Relaxed structures from a DFT study of interstitial B in C (Fd-3m)

They can include metastable forms and reference structures, such as a clean host or a free molecule. Learned potentials proposed many of the starting structures, and made any amorphous part.

A periodic cell (BC256, charge +1), relaxed in HSE06:
257
Lattice="-7.0907 7.0907 7.0907 7.0907 -7.0907 7.0907 7.0907 7.0907 -7.0907" pbc="T T T"
C 5.32 7.09 -5.319
C 4.432 6.202 -4.433
C 3.546 3.543 -3.543
C 7.087 3.547 -3.544
C 5.317 5.317 -3.545
C 3.549 7.09 -3.548
C 7.087 7.09 -3.546
C 2.66 2.663 -2.656
C 6.203 2.658 -2.658
C 9.712 2.708 -2.664
C 4.432 4.432 -2.658
C 7.964 4.445 -2.659
C 2.664 6.207 -2.661
C 6.2 6.206 -2.659
C 4.435 7.975 -2.66
C 2.669 9.737 -2.66
C 3.545 1.773 -1.772
C 7.09 1.773 -1.773
C 10.58 1.854 -1.782
C 5.317 3.545 -1.773
C 1.793 3.572 -1.771
C 8.842 3.572 -1.774
C 3.552 5.324 -1.772
C 7.083 5.324 -1.773
C 1.777 7.09 -1.774
C 5.317 7.091 -1.773
C 3.551 8.858 -1.773
C 1.79 10.611 -1.773
C 2.659 0.888 -0.885
C 0.923 2.708 -0.881
C 4.432 2.658 -0.887
C 7.975 2.663 -0.89
C 2.671 4.445 -0.886
C 6.203 4.432 -0.887
C 0.89 6.209 -0.885
C 4.435 6.206 -0.886
C 7.971 6.207 -0.885
C 2.664 7.974 -0.886
C 6.2 7.975 -0.885
C 0.895 9.731 -0.885
C 2.661 11.518 -0.889
C 0.006 0.012 0.007
C 1.78 1.782 0.002
C 5.318 1.767 -0.006
C 8.867 1.774 -0.003
C 3.548 3.547 -0.001
C 7.089 3.543 -0.002
C 0.009 3.573 0.009
C 1.779 5.326 0.002
C 5.318 5.317 0
C 0.001 7.09 0.001
C 3.548 7.09 0.001
C 7.086 7.09 0.003
C 1.777 8.856 0
C 0.009 10.605 0.01
C 1.772 12.405 0
C 2.657 -0.884 0.883
C 0.896 0.89 0.897
C 4.431 0.883 0.881
C 7.982 0.883 0.88
C 11.538 0.892 0.883
C 6.205 2.646 0.876
C -0.882 2.708 0.923
C 2.663 2.661 0.888
C 9.751 2.663 0.884
C 0.892 4.445 0.893
C 4.434 4.427 0.884
C 7.977 4.429 0.885
C -0.886 6.209 0.891
C 2.662 6.207 0.888
C 6.203 6.202 0.887
C 0.886 7.974 0.887
C 4.43 7.979 0.886
C -0.886 9.731 0.895
C 2.657 9.752 0.882
C 0.885 11.517 0.886
C 3.543 -1.765 1.766
C 7.093 -1.767 1.767
C 1.775 0.002 1.775
C 5.318 -0.001 1.768
C 8.87 -0.001 1.766
C 0.001 1.782 1.781
C 3.545 1.765 1.768
C 7.094 1.765 1.766
C 10.639 1.774 1.769
C 1.773 3.547 1.774
C 5.317 3.52 1.755
C 8.864 3.543 1.772
C -1.772 3.572 1.793
C 0.001 5.326 1.779
C 3.545 5.315 1.773
C 7.087 5.309 1.77
C -1.774 7.09 1.778
C 1.77 7.092 1.77
C 5.315 7.09 1.774
C -0.001 8.856 1.777
C 3.543 8.873 1.765
C -1.773 10.611 1.791
C 1.771 10.638 1.772
C -0.001 12.405 1.772
C 6.207 4.387 2.629
C 2.648 7.981 2.649
C 9.749 -2.661 2.661
C 2.652 -2.645 2.653
C 6.205 -2.643 2.65
C 0.883 -0.884 2.658
C 4.43 -0.882 2.655
C 7.982 -0.885 2.653
C -0.886 0.888 2.66
C 2.658 0.883 2.659
C 6.207 0.88 2.654
C 9.756 0.883 2.654
C 4.43 2.641 2.65
C 7.983 2.646 2.653
C -2.656 2.663 2.661
C 0.887 2.661 2.664
C -0.887 4.445 2.672
C 2.659 4.426 2.66
C -2.661 6.207 2.665
C 0.887 6.207 2.662
C 4.437 6.199 2.659
C 7.97 6.198 2.666
C -0.887 7.974 2.664
C 6.188 7.983 2.663
C -2.661 9.737 2.67
C 0.881 9.752 2.658
C -0.889 11.518 2.661
C 3.536 -3.518 3.536
C 7.097 -3.521 3.538
C 1.766 -1.765 3.543
C 5.318 -1.762 3.541
C 8.868 -1.767 3.543
C 3.543 0 3.544
C 7.095 -0.001 3.541
C -1.773 1.773 3.546
C 1.768 1.765 3.546
C 5.318 1.76 3.541
C 8.87 1.765 3.542
C -3.544 3.543 3.547
C -0.002 3.547 3.549
C 3.535 3.514 3.536
C 7.097 3.519 3.538
C 5.308 5.23 3.495
C 1.773 5.315 3.545
C 8.866 5.309 3.549
C -3.548 7.09 3.55
C 0 7.09 3.549
C 3.538 7.103 3.538
C 1.764 8.873 3.544
C -1.773 5.324 3.553
C 7.071 7.083 3.564
C -1.774 8.858 3.552
C 4.324 8.161 4.325
C 6.214 -4.384 4.421
C 4.427 -2.64 4.428
C 7.985 -2.643 4.43
C 2.654 -0.882 4.431
C 6.206 -0.882 4.429
C 0.881 0.883 4.432
C 4.43 0.88 4.431
C 7.982 0.88 4.429
C 2.65 2.641 4.431
C 6.208 2.638 4.428
C -0.888 2.658 4.433
C -2.659 4.432 4.433
C 0.883 4.427 4.434
C 4.416 4.374 4.416
C 8.007 4.387 4.429
C 6.254 6.016 4.382
C -4.433 6.202 4.433
C -0.887 6.206 4.436
C 2.658 6.199 4.437
C -2.66 7.975 4.435
C 0.885 7.979 4.431
C 7.145 -5.237 5.327
C 5.317 -3.516 5.318
C 3.54 -1.762 5.319
C 7.095 -1.762 5.318
C 1.767 -0.001 5.319
C 5.317 -0.001 5.318
C -0.007 1.767 5.319
C 3.54 1.76 5.319
C 7.095 1.76 5.317
C -1.773 3.545 5.318
C 1.754 3.52 5.318
C 5.317 3.511 5.318
C 3.494 5.23 5.308
C 7.141 5.23 5.328
C -3.546 5.317 5.318
C 0 5.317 5.318
C 5.318 6.455 5.318
C -5.32 7.09 5.32
C -1.773 7.091 5.318
C 1.773 7.09 5.316
B 5.317 7.778 5.318
C 4.42 -4.384 6.215
C 2.65 -2.643 6.206
C 6.208 -2.641 6.208
C 4.429 -0.882 6.207
C 2.653 0.88 6.208
C 6.205 0.88 6.205
C 0.875 2.646 6.206
C 4.427 2.638 6.208
C -2.659 2.658 6.204
C -0.887 4.432 6.203
C 2.628 4.387 6.207
C 6.219 4.374 6.22
C -2.66 6.206 6.201
C 0.887 6.202 6.203
C 7.977 6.199 6.199
C -0.886 7.975 6.201
C 2.662 7.983 6.189
C 6.311 -6.021 6.311
C 4.381 6.016 6.255
C 5.327 -5.237 7.146
C 3.538 -3.521 7.098
C 1.766 -1.767 7.093
C 5.317 -1.762 7.095
C 3.54 -0.001 7.095
C -1.774 1.773 7.091
C 1.765 1.765 7.095
C 5.317 1.76 7.095
C -3.545 3.547 7.087
C -0.003 3.543 7.09
C 3.538 3.519 7.098
C 5.327 5.23 7.142
C -1.773 5.324 7.083
C 1.769 5.309 7.088
C -3.547 7.09 7.087
C 0.002 7.09 7.087
C 3.564 7.083 7.072
C 4.43 -2.643 7.986
C 2.653 -0.885 7.983
C 0.879 0.883 7.982
C 4.428 0.88 7.983
C 2.652 2.646 7.983
C -0.89 2.663 7.975
C -2.66 4.445 7.964
C 0.884 4.429 7.977
C 4.428 4.387 8.008
C -0.885 6.207 7.971
C 2.665 6.198 7.971
C 6.198 6.199 7.977
C -1.775 3.572 8.843
C 3.542 -1.767 8.869
C 1.765 -0.001 8.871
C -0.004 1.774 8.867
C 3.541 1.765 8.87
C 1.771 3.543 8.864
C 3.548 5.309 8.866
C 2.66 -2.661 9.75
C -2.665 2.708 9.713
C 2.653 0.883 9.756
C 0.883 2.663 9.752
C 1.768 1.774 10.639
C -1.782 1.854 10.581
C 0.882 0.892 11.538

A periodic cell (BC256, net moment 1 μB), relaxed in HSE06:
257
Lattice="-7.0907 7.0907 7.0907 7.0907 -7.0907 7.0907 7.0907 7.0907 -7.0907" pbc="T T T"
C 6.207 6.2 -6.201
C 5.319 7.087 -5.316
C 9.737 4.438 -4.387
C 7.973 6.207 -4.427
C 5.317 5.312 -3.551
C 7.089 3.546 -3.54
C 8.846 5.333 -3.529
C 10.487 3.676 -3.285
C 6.202 2.657 -2.656
C 4.43 4.422 -2.667
C 6.202 6.2 -2.668
C 4.431 7.972 -2.673
C 7.959 4.436 -2.64
C 9.661 2.681 -2.542
C 7.085 1.774 -1.764
C 1.773 3.543 -1.771
C 5.315 3.54 -1.774
C 3.544 5.303 -1.79
C 7.08 5.32 -1.769
C 5.319 7.079 -1.795
C 3.543 8.858 -1.792
C 10.605 1.767 -1.721
C 8.803 3.554 -1.7
C 2.658 0.883 -0.884
C 6.2 0.884 -0.885
C 9.734 0.884 -0.856
C 0.899 2.659 -0.867
C 4.429 2.655 -0.886
C 2.659 4.427 -0.89
C 6.196 4.426 -0.884
C 4.43 6.179 -0.919
C 2.654 7.966 -0.912
C 2.656 11.524 -0.904
C 7.942 2.661 -0.846
C 9.731 4.448 -0.845
C 3.544 7.049 -0.056
C 0.001 -0.002 0.005
C 7.088 -0.002 0.001
C 10.632 -0.005 0.014
C 1.781 1.771 0.01
C 5.313 1.769 0.003
C 8.846 1.771 0.023
C 0.005 3.549 0.015
C 3.544 3.542 0
C 7.069 3.544 0.022
C 1.771 5.315 -0.003
C 5.314 5.307 -0.011
C 8.853 5.327 0.022
C 0 7.093 0
C 1.759 8.86 -0.03
C 0.003 10.635 -0.001
C 3.544 10.635 -0.038
C 1.776 12.404 -0.001
C 4.436 7.904 0.784
C 2.648 9.74 0.83
C 9.748 -0.89 0.891
C 0.891 0.882 0.89
C 4.43 0.881 0.888
C 7.967 0.883 0.897
C 11.521 0.884 0.894
C -0.884 2.66 0.894
C 2.664 2.656 0.891
C 6.191 2.657 0.898
C 9.742 2.659 0.9
C 0.89 4.433 0.892
C 4.429 4.429 0.884
C 7.967 4.433 0.899
C -0.884 6.214 0.897
C 2.661 6.198 0.874
C 6.204 6.192 0.87
C 0.887 7.98 0.881
C -0.883 9.751 0.887
C 0.896 11.517 0.89
C 3.536 8.777 1.599
C 5.319 7.073 1.737
C 1.777 -0.007 1.776
C 5.315 -0.007 1.774
C 8.857 -0.006 1.775
C 0.003 1.771 1.775
C 3.548 1.77 1.775
C 7.081 1.769 1.779
C 10.632 1.771 1.777
C -1.772 3.548 1.778
C 1.777 3.546 1.774
C 5.311 3.544 1.777
C 8.857 3.546 1.781
C 0.005 5.324 1.776
C 3.545 5.317 1.768
C 7.085 5.318 1.775
C -1.771 7.099 1.78
C 1.779 7.097 1.767
C 0.004 8.865 1.773
C -1.771 10.634 1.774
C 1.788 10.622 1.784
C 0.004 12.404 1.776
C 4.549 9.627 2.14
C 2.682 7.99 2.647
C 4.43 -0.894 2.665
C 7.971 -0.894 2.658
C 11.522 -0.891 2.656
C -0.886 0.885 2.657
C 2.662 0.883 2.659
C 6.198 0.881 2.661
C 9.745 0.882 2.658
C 0.891 2.659 2.656
C 4.431 2.658 2.66
C 7.97 2.658 2.662
C -0.883 4.436 2.659
C 2.662 4.433 2.657
C 6.199 4.433 2.66
C -2.659 6.21 2.662
C 0.892 6.21 2.658
C 4.432 6.206 2.652
C -0.883 7.982 2.662
C -2.659 9.75 2.66
C 0.89 9.75 2.664
C -0.885 11.519 2.659
C 8.863 -1.775 3.542
C -0.002 0 3.541
C 7.083 -0.007 3.544
C 10.634 -0.005 3.539
C -1.773 1.772 3.538
C 1.778 1.772 3.54
C 5.315 1.771 3.546
C 8.857 1.77 3.542
C 0.004 3.547 3.539
C 3.55 3.546 3.542
C 7.085 3.546 3.545
C -1.771 5.323 3.542
C 1.774 5.319 3.542
C 5.316 5.322 3.544
C 0.005 7.097 3.545
C 3.544 7.09 3.548
C -1.773 8.865 3.546
C 7.095 -3.546 3.55
C 5.293 -1.784 3.557
C 3.543 -0.001 3.55
C 1.778 8.884 3.557
C 7.98 -2.655 4.429
C 6.199 -0.893 4.435
C 9.748 -0.892 4.422
C 0.89 0.888 4.423
C 4.433 0.887 4.434
C 7.97 0.882 4.426
C -0.882 2.659 4.418
C 2.669 2.66 4.422
C 6.2 2.659 4.429
C 9.745 2.658 4.422
C -2.659 4.435 4.422
C 0.892 4.433 4.421
C 4.433 4.434 4.431
C 7.972 4.435 4.428
C -0.883 6.21 4.426
C 2.654 6.203 4.428
C 6.197 6.212 4.432
C -2.66 7.979 4.43
C 0.89 7.981 4.435
C 6.251 -4.389 4.496
C 2.653 -0.87 4.451
C 4.387 7.942 4.486
C 4.399 -2.572 4.553
C 7.107 -5.307 5.347
C 7.088 -1.773 5.323
C 1.769 0.01 5.322
C 5.315 0.004 5.326
C 8.858 -0.005 5.306
C 0.011 1.771 5.296
C 3.55 1.775 5.316
C 7.085 1.772 5.311
C -1.768 3.546 5.298
C 1.789 3.546 5.299
C 5.319 3.547 5.318
C 8.858 3.546 5.307
C -3.547 5.321 5.308
C 0.005 5.322 5.305
C 3.547 5.319 5.318
C 7.088 5.322 5.317
C -1.773 7.094 5.312
C 1.771 7.092 5.323
C 5.306 7.081 5.342
C -3.547 8.861 5.319
C 5.324 -3.514 5.374
C 3.532 -1.712 5.393
C 6.204 -6.203 6.216
C 4.426 -4.427 6.231
C 6.207 -2.643 6.237
C 0.884 -0.885 6.206
C 4.428 -0.852 6.246
C 7.976 -0.886 6.202
C -0.875 0.873 6.168
C 2.665 0.893 6.206
C 6.204 0.889 6.205
C -2.654 2.652 6.172
C 0.915 2.66 6.169
C 4.435 2.661 6.204
C 7.969 2.658 6.189
C -0.874 4.434 6.178
C 2.664 4.432 6.199
C 6.205 4.433 6.206
C -6.205 6.204 6.205
C -2.658 6.209 6.191
C 0.886 6.204 6.202
C 4.431 6.195 6.22
C -1.751 1.751 7.027
C 0.047 3.544 7.03
C 5.317 -5.317 7.104
C 3.538 -3.539 7.113
C 5.319 -1.756 7.115
C 0.002 -0.003 7.079
C 3.546 0.021 7.112
C 1.784 1.776 7.078
C 5.32 1.776 7.093
C 3.548 3.546 7.089
C -1.768 5.327 7.063
C 1.777 5.319 7.087
C 5.318 5.312 7.098
C -3.544 7.084 7.092
C -0.803 2.65 7.865
C -2.648 4.432 7.923
C 4.43 -2.652 7.991
C 2.657 -0.878 7.99
C 0.901 0.884 7.96
C 4.433 0.899 7.989
C 2.663 2.661 7.974
C 0.894 4.428 7.963
C 4.433 4.428 7.98
C -4.426 6.19 7.982
C -0.889 6.2 7.973
C -1.671 3.534 8.678
C 0.022 1.77 8.826
C 3.544 -1.768 8.871
C 1.774 0.004 8.865
C 3.546 1.779 8.868
C 1.775 3.544 8.858
C -3.532 5.294 8.878
C -0.005 5.309 8.858
C 3.545 5.314 8.864
C 4.43 -4.431 9.749
C 0.883 -0.883 9.75
C -0.877 0.879 9.689
C 0.887 2.657 9.743
C -0.897 4.401 9.736
C 2.658 4.428 9.748
C 2.655 -2.656 9.752
C 2.658 0.89 9.751
C -2.74 2.851 10.424
C 3.543 -3.544 10.632
C 1.769 -1.77 10.635
C -0.006 0.007 10.625
C 3.544 0.004 10.636
C 1.77 1.774 10.635
C 3.544 3.541 10.633
B -1.73 1.739 10.734
C 2.656 -0.883 11.519
C 0.881 0.894 11.524
C 2.657 2.657 11.522
C 1.769 0.001 12.408

A periodic cell (BC256, charge +1), relaxed in DD-r2SCAN (17.3% exact exchange):
257
Lattice="-7.0916 7.0916 7.0916 7.0916 -7.0916 7.0916 7.0916 7.0916 -7.0916" pbc="T T T"
C 5.32 7.091 -5.32
C 6.202 4.428 -4.43
C 4.432 6.203 -4.433
C 3.546 3.544 -3.543
C 7.087 3.548 -3.544
C 5.317 5.318 -3.546
C 3.549 7.092 -3.548
C 7.087 7.092 -3.546
C 2.66 2.664 -2.656
C 6.203 2.659 -2.658
C 9.713 2.709 -2.664
C 4.432 4.433 -2.659
C 7.964 4.446 -2.659
C 2.664 6.208 -2.661
C 6.2 6.207 -2.659
C 4.435 7.977 -2.66
C 2.669 9.739 -2.66
C 3.545 1.774 -1.772
C 7.09 1.774 -1.773
C 10.582 1.855 -1.782
C 5.318 3.546 -1.773
C 1.792 3.572 -1.771
C 8.843 3.572 -1.774
C 3.552 5.325 -1.772
C 7.083 5.325 -1.773
C 1.777 7.091 -1.774
C 5.318 7.092 -1.773
C 3.551 8.859 -1.773
C 1.789 10.613 -1.773
C 2.659 0.889 -0.885
C 0.922 2.709 -0.881
C 4.432 2.659 -0.887
C 7.975 2.664 -0.889
C 2.671 4.446 -0.886
C 6.203 4.433 -0.887
C 0.89 6.21 -0.885
C 4.435 6.207 -0.886
C 7.971 6.208 -0.884
C 2.663 7.975 -0.886
C 6.201 7.977 -0.885
C 0.894 9.733 -0.885
C 2.661 11.52 -0.889
C 0.005 0.014 0.007
C 1.78 1.783 0.002
C 5.318 1.767 -0.006
C 8.867 1.775 -0.003
C 3.548 3.548 -0.001
C 7.089 3.544 -0.002
C 0.008 3.574 0.01
C 1.778 5.327 0.002
C 5.318 5.318 0.001
C 0 7.092 0.002
C 3.548 7.092 0.001
C 7.086 7.092 0.003
C 1.776 8.857 0
C 0.009 10.606 0.01
C 1.771 12.407 0
C 2.657 -0.883 0.884
C 0.895 0.891 0.897
C 4.431 0.883 0.882
C 7.982 0.884 0.88
C 11.539 0.893 0.883
C 6.205 2.647 0.876
C -0.883 2.709 0.923
C 2.663 2.662 0.888
C 9.752 2.663 0.885
C 0.891 4.446 0.893
C 4.434 4.428 0.884
C 7.977 4.43 0.885
C -0.887 6.21 0.891
C 2.661 6.208 0.888
C 6.203 6.203 0.888
C 0.886 7.975 0.887
C 4.43 7.981 0.886
C -0.887 9.733 0.896
C 2.657 9.753 0.882
C 0.885 11.518 0.886
C 3.543 -1.765 1.767
C 7.093 -1.767 1.768
C 1.774 0.002 1.775
C 5.319 0 1.768
C 8.871 -0.001 1.766
C 0 1.783 1.781
C 3.545 1.766 1.769
C 7.094 1.765 1.766
C 10.64 1.775 1.769
C 1.773 3.548 1.774
C 5.318 3.521 1.756
C 8.864 3.544 1.772
C -1.772 3.572 1.794
C 0.001 5.327 1.78
C 3.545 5.316 1.774
C 7.087 5.31 1.77
C -1.775 7.091 1.779
C 1.77 7.094 1.771
C 5.316 7.091 1.774
C -0.001 8.857 1.778
C 3.543 8.874 1.765
C -1.774 10.613 1.791
C 1.771 10.639 1.772
C -0.001 12.407 1.773
C 6.206 4.388 2.63
C 2.648 7.983 2.65
C 9.75 -2.661 2.661
C 2.652 -2.645 2.654
C 6.206 -2.643 2.651
C 0.882 -0.883 2.658
C 4.43 -0.882 2.655
C 7.983 -0.885 2.654
C -0.887 0.889 2.66
C 2.658 0.884 2.659
C 6.207 0.881 2.654
C 9.756 0.884 2.655
C 4.43 2.641 2.651
C 7.983 2.647 2.654
C -2.657 2.664 2.662
C 0.887 2.662 2.664
C -0.887 4.446 2.672
C 2.659 4.427 2.66
C -2.662 6.208 2.666
C 0.887 6.208 2.663
C 4.437 6.2 2.66
C 7.97 6.199 2.666
C -0.888 7.975 2.665
C 6.188 7.984 2.664
C -2.662 9.739 2.671
C 0.881 9.753 2.658
C 3.535 -3.518 3.537
C 7.098 -3.52 3.539
C 1.765 -1.765 3.544
C 5.318 -1.762 3.542
C 8.869 -1.767 3.544
C 3.543 0 3.545
C 7.095 -0.001 3.542
C -1.774 1.774 3.546
C 1.767 1.766 3.546
C 5.318 1.76 3.542
C 8.87 1.765 3.542
C -3.545 3.544 3.547
C -0.002 3.548 3.55
C 3.535 3.514 3.536
C 7.098 3.52 3.539
C 5.308 5.23 3.496
C 1.772 5.316 3.546
C 8.866 5.31 3.549
C 0 7.092 3.55
C 3.538 7.105 3.54
C 1.764 8.874 3.545
C -1.774 5.325 3.554
C -3.549 7.092 3.55
C 7.071 7.085 3.565
C -1.775 8.859 3.553
C 4.327 8.163 4.329
C 6.215 -4.382 4.421
C 4.427 -2.64 4.429
C 7.986 -2.643 4.431
C 2.654 -0.882 4.432
C 6.206 -0.882 4.43
C 0.88 0.883 4.433
C 4.43 0.88 4.432
C 7.982 0.881 4.43
C 2.649 2.641 4.432
C 6.208 2.638 4.429
C -0.889 2.659 4.434
C -2.66 4.433 4.434
C 0.883 4.428 4.435
C 4.415 4.374 4.417
C 8.007 4.388 4.43
C 6.252 6.016 4.385
C -4.434 6.203 4.434
C -0.887 6.207 4.436
C 2.658 6.2 4.438
C -2.661 7.977 4.436
C 0.885 7.981 4.432
C 7.145 -5.237 5.328
C 5.318 -3.515 5.319
C 3.54 -1.762 5.319
C 7.095 -1.762 5.319
C 1.767 0 5.32
C 5.318 -0.001 5.319
C -0.008 1.767 5.32
C 3.54 1.76 5.32
C 7.095 1.76 5.318
C -1.774 3.546 5.319
C 1.754 3.521 5.319
C 5.318 3.511 5.319
C 3.494 5.23 5.309
C 7.141 5.23 5.329
C -3.547 5.318 5.319
C -0.001 5.318 5.319
C 5.318 6.456 5.319
C -5.321 7.091 5.321
C -1.774 7.092 5.319
C 1.773 7.091 5.317
B 5.317 7.774 5.319
C 4.42 -4.382 6.217
C 2.649 -2.643 6.207
C 6.208 -2.64 6.209
C 4.429 -0.882 6.208
C 2.653 0.881 6.209
C 6.205 0.88 6.207
C 0.875 2.647 6.207
C 4.427 2.638 6.209
C -2.659 2.659 6.205
C -0.888 4.433 6.204
C 2.628 4.388 6.208
C 6.22 4.374 6.222
C -2.661 6.207 6.202
C 0.886 6.203 6.204
C 7.977 6.2 6.2
C -0.887 7.977 6.202
C 2.662 7.984 6.19
C 6.308 -6.021 6.309
C 4.384 6.016 6.253
C 5.327 -5.237 7.146
C 3.538 -3.52 7.099
C 1.766 -1.767 7.094
C 5.317 -1.762 7.097
C 3.54 -0.001 7.096
C -1.775 1.774 7.092
C 1.765 1.765 7.096
C 5.317 1.76 7.097
C -3.546 3.548 7.089
C -0.003 3.544 7.091
C 3.537 3.52 7.099
C 5.327 5.23 7.142
C -1.774 5.325 7.085
C 1.769 5.31 7.089
C -3.548 7.092 7.089
C 0.001 7.092 7.088
C 3.564 7.084 7.073
C 4.43 -2.643 7.987
C 2.653 -0.885 7.984
C 0.879 0.884 7.984
C 4.428 0.881 7.984
C 2.652 2.647 7.984
C -0.891 2.664 7.977
C -2.661 4.446 7.966
C 0.884 4.43 7.979
C 4.429 4.388 8.009
C -0.886 6.208 7.973
C 2.665 6.199 7.972
C 6.198 6.2 7.978
C -1.776 3.572 8.844
C 3.542 -1.767 8.871
C 1.765 -0.001 8.872
C -0.004 1.775 8.869
C 3.541 1.765 8.872
C 1.771 3.544 8.866
C 3.548 5.31 8.868
C -2.665 2.709 9.715
C 2.66 -2.661 9.751
C 2.653 0.884 9.758
C 0.883 2.663 9.754
C 1.768 1.775 10.641
C -1.783 1.855 10.583
C 0.881 0.893 11.54
